Relaxed structures: P-3m1 MgI2(0001) on R-3m YOF(0001)

7 cells of MgI2(0001) on 9 of YOF(0001), with [1-540] along [1-210]; the film is strained by +3.3% and +3.3% in the plane and −1.9% along its normal. The learned potential PET-MAD placed the film on the substrate, for up to three pairs of terminations. DFT then relaxed up to 6 Å on each side of the interface, with the rest of the substrate held and the rest of the film rigid, and the same atoms of each slab alone.

The interface (54 F, 42 I, 21 Mg, 54 O and 54 Y atoms), relaxed in r2SCAN+rVV10:
225
Lattice="11.3581 0 0 -5.6791 9.8364 0 0 0 50.4" pbc="T T F"
F 1.896 1.097 6.586
F 5.682 1.097 6.586
F 9.468 1.097 6.586
F 0.002 4.375 6.586
F 3.789 4.375 6.586
F 7.575 4.375 6.586
F -1.891 7.654 6.586
F 1.896 7.654 6.586
F 5.682 7.654 6.586
Y 0 2.186 7.649
Y 3.786 2.186 7.649
Y 7.572 2.186 7.649
Y -1.893 5.464 7.649
Y 1.893 5.464 7.649
Y 5.679 5.464 7.649
Y -3.786 8.743 7.649
Y 0 8.743 7.649
Y 3.786 8.743 7.649
O 0.002 0 8.22
O 3.788 0 8.22
O 7.574 0 8.22
O -1.892 3.279 8.22
O 1.894 3.279 8.22
O 5.681 3.279 8.22
O -3.784 6.558 8.22
O 0.001 6.558 8.22
O 3.788 6.558 8.22
O 0 2.186 9.905
O 3.787 2.186 9.905
O 7.573 2.186 9.905
O -1.893 5.465 9.905
O 1.894 5.465 9.905
O 5.68 5.465 9.905
O -3.785 8.744 9.905
O 0.001 8.744 9.905
O 3.787 8.744 9.905
Y -0.001 0.001 10.467
Y 3.785 0.001 10.467
Y 7.571 0.001 10.467
Y -1.894 3.279 10.467
Y 1.892 3.279 10.467
Y 5.678 3.279 10.467
Y -3.787 6.558 10.467
Y -0.001 6.558 10.467
Y 3.785 6.558 10.467
F 1.893 1.093 11.527
F 5.679 1.093 11.527
F 9.465 1.093 11.527
F 0 4.372 11.527
F 3.786 4.372 11.527
F 7.572 4.372 11.527
F -1.893 7.651 11.527
F 1.893 7.651 11.527
F 5.679 7.651 11.527
F 0 0 12.883
F 3.786 0 12.883
F 7.572 0 12.883
F -1.893 3.279 12.883
F 1.893 3.279 12.883
F 5.679 3.279 12.883
F -3.786 6.558 12.883
F 0 6.558 12.883
F 3.786 6.558 12.883
Y 1.893 1.093 13.929
Y 5.679 1.093 13.929
Y 9.465 1.093 13.929
Y 0 4.372 13.929
Y 3.786 4.372 13.929
Y 7.572 4.372 13.929
Y -1.893 7.651 13.929
Y 1.893 7.651 13.929
Y 5.679 7.651 13.929
O 0 2.186 14.485
O 3.786 2.186 14.485
O 7.572 2.186 14.485
O -1.893 5.465 14.485
O 1.893 5.465 14.485
O 5.679 5.465 14.485
O -3.786 8.743 14.485
O 0 8.743 14.485
O 3.786 8.743 14.485
O 1.893 1.093 16.202
O 5.679 1.093 16.202
O 9.465 1.093 16.202
O 0 4.372 16.202
O 3.786 4.372 16.202
O 7.572 4.372 16.202
O -1.893 7.651 16.202
O 1.893 7.651 16.202
O 5.679 7.651 16.202
Y 0 2.186 16.758
Y 3.786 2.186 16.758
Y 7.572 2.186 16.758
Y -1.893 5.465 16.758
Y 1.893 5.465 16.758
Y 5.679 5.465 16.758
Y -3.786 8.743 16.758
Y 0 8.743 16.758
Y 3.786 8.743 16.758
F 0 0 17.804
F 3.786 0 17.804
F 7.572 0 17.804
F -1.893 3.279 17.804
F 1.893 3.279 17.804
F 5.679 3.279 17.804
F -3.786 6.558 17.804
F 0 6.558 17.804
F 3.786 6.558 17.804
F -0.001 2.186 19.171
F 3.786 2.186 19.172
F 7.57 2.183 19.172
F -1.895 5.466 19.172
F 1.89 5.467 19.172
F 5.678 5.465 19.173
F -3.784 8.744 19.172
F -0.001 8.743 19.17
F 3.784 8.742 19.172
Y 0.002 0.002 20.22
Y 3.786 0 20.226
Y 1.887 3.281 20.22
Y 5.675 3.275 20.22
Y 9.463 3.275 20.22
Y -3.782 6.558 20.221
Y -0.002 6.56 20.227
Y 3.783 6.563 20.221
Y 1.89 9.834 20.226
O 1.895 1.097 20.784
O 5.678 1.088 20.788
O 9.464 1.088 20.784
O -0.007 4.374 20.784
O 3.78 4.375 20.78
O 7.571 4.368 20.78
O -1.891 7.654 20.789
O 1.887 7.652 20.789
O 5.682 7.653 20.781
O 0.006 0.006 22.466
O 3.783 0.002 22.478
O 1.88 3.284 22.465
O 5.669 3.272 22.462
O 9.464 3.268 22.465
O -3.777 6.555 22.463
O -0.003 6.557 22.48
O 3.783 6.569 22.464
O 1.892 9.835 22.478
Y 1.89 1.099 23.038
Y 5.676 1.092 23.045
Y 9.468 1.09 23.038
Y -0.007 4.369 23.039
Y 3.779 4.376 23.023
Y 7.57 4.365 23.023
Y -1.894 7.651 23.047
Y 1.891 7.652 23.047
Y 5.684 7.654 23.024
F 5.68 5.464 24.028
F -0.003 2.186 24.109
F 3.757 2.213 24.083
F 7.547 2.185 24.082
F -1.903 5.429 24.086
F 1.904 5.483 24.085
F -3.778 8.727 24.087
F -0.004 8.745 24.109
F 3.818 8.753 24.088
I 4.829 1.254 27.102
I 8.871 2.693 27.1
I 1.553 4.045 27.096
I -1.706 6.918 27.099
I 2.338 8.267 27.096
I -4.97 9.703 27.093
I 5.601 5.481 27.173
Mg 9.666 0.335 28.718
Mg 2.349 1.732 28.72
Mg 6.426 3.134 28.75
Mg -0.881 4.534 28.721
Mg 3.16 5.939 28.746
Mg -4.133 7.37 28.745
Mg -0.072 8.759 28.713
I 7.242 0.794 30.342
I 0.727 6.406 30.34
I -2.513 9.242 30.341
I -0.074 2.198 30.352
I 3.973 3.587 30.354
I 8.055 5.017 30.352
I 4.78 7.837 30.351
I 4.79 1.264 33.848
I 8.847 2.67 33.848
I 1.545 4.075 33.848
I 5.601 5.48 33.848
I -1.7 6.885 33.848
I 2.356 8.29 33.848
I -4.946 9.696 33.848
Mg 9.658 0.328 35.468
Mg 2.357 1.734 35.468
Mg 6.413 3.139 35.468
Mg -0.889 4.544 35.468
Mg 3.168 5.949 35.468
Mg -4.134 7.354 35.468
Mg -0.077 8.759 35.468
I 7.223 0.797 37.088
I -0.079 2.202 37.088
I 3.978 3.607 37.088
I 8.034 5.012 37.088
I 0.733 6.418 37.088
I 4.789 7.823 37.088
I -2.513 9.228 37.088
I 4.784 1.261 40.601
I 8.84 2.667 40.601
I 1.539 4.072 40.601
I 5.595 5.477 40.601
I -1.707 6.882 40.601
I 2.35 8.287 40.601
I -4.952 9.693 40.601
Mg 9.652 0.324 42.217
Mg 2.35 1.729 42.217
Mg 6.407 3.134 42.217
Mg -0.895 4.54 42.217
Mg 3.162 5.945 42.217
Mg -4.14 7.35 42.217
Mg -0.083 8.755 42.217
I 7.218 0.794 43.827
I -0.084 2.199 43.827
I 3.973 3.604 43.827
I 8.029 5.01 43.827
I 0.728 6.415 43.827
I 4.784 7.82 43.827
I -2.518 9.225 43.827

The strained slab of P-3m1 MgI2(0001) alone (42 I and 21 Mg atoms), relaxed in r2SCAN+rVV10:
63
Lattice="11.3581 0 0 -5.6791 9.8364 0 0 0 30.24" pbc="T T F"
I 4.778 1.266 6.763
I 8.835 2.671 6.763
I 1.533 4.076 6.763
I 5.59 5.481 6.763
I -1.712 6.886 6.763
I 2.345 8.292 6.763
I -4.957 9.697 6.763
Mg 9.647 0.329 8.372
Mg 2.345 1.734 8.372
Mg 6.402 3.139 8.372
Mg -0.9 4.544 8.372
Mg 3.157 5.95 8.372
Mg -4.145 7.355 8.372
Mg -0.089 8.76 8.372
I 7.212 0.795 9.991
I -0.089 2.201 9.991
I 3.967 3.606 9.991
I 8.024 5.011 9.991
I 0.722 6.416 9.991
I 4.778 7.821 9.991
I -2.523 9.227 9.991
I 4.779 1.267 13.497
I 8.835 2.672 13.497
I 1.534 4.077 13.497
I 5.59 5.482 13.497
I -1.711 6.888 13.497
I 2.345 8.293 13.497
I -4.957 9.698 13.497
Mg 9.647 0.331 15.117
Mg 2.345 1.736 15.117
Mg 6.402 3.141 15.117
Mg -0.9 4.546 15.117
Mg 3.157 5.951 15.117
Mg -4.145 7.357 15.117
Mg -0.088 8.762 15.117
I 7.212 0.799 16.737
I -0.09 2.204 16.737
I 3.967 3.609 16.737
I 8.023 5.015 16.737
I 0.722 6.42 16.737
I 4.778 7.825 16.737
I -2.524 9.23 16.737
I 4.773 1.264 20.251
I 8.829 2.669 20.251
I 1.528 4.074 20.251
I 5.584 5.479 20.251
I -1.718 6.884 20.251
I 2.339 8.29 20.251
I -4.963 9.695 20.251
Mg 9.641 0.326 21.866
Mg 2.339 1.731 21.866
Mg 6.396 3.137 21.866
Mg -0.906 4.542 21.866
Mg 3.151 5.947 21.866
Mg -4.151 7.352 21.866
Mg -0.095 8.757 21.866
I 7.207 0.796 23.477
I -0.095 2.202 23.477
I 3.962 3.607 23.477
I 8.018 5.012 23.477
I 0.717 6.417 23.477
I 4.773 7.822 23.477
I -2.529 9.228 23.477
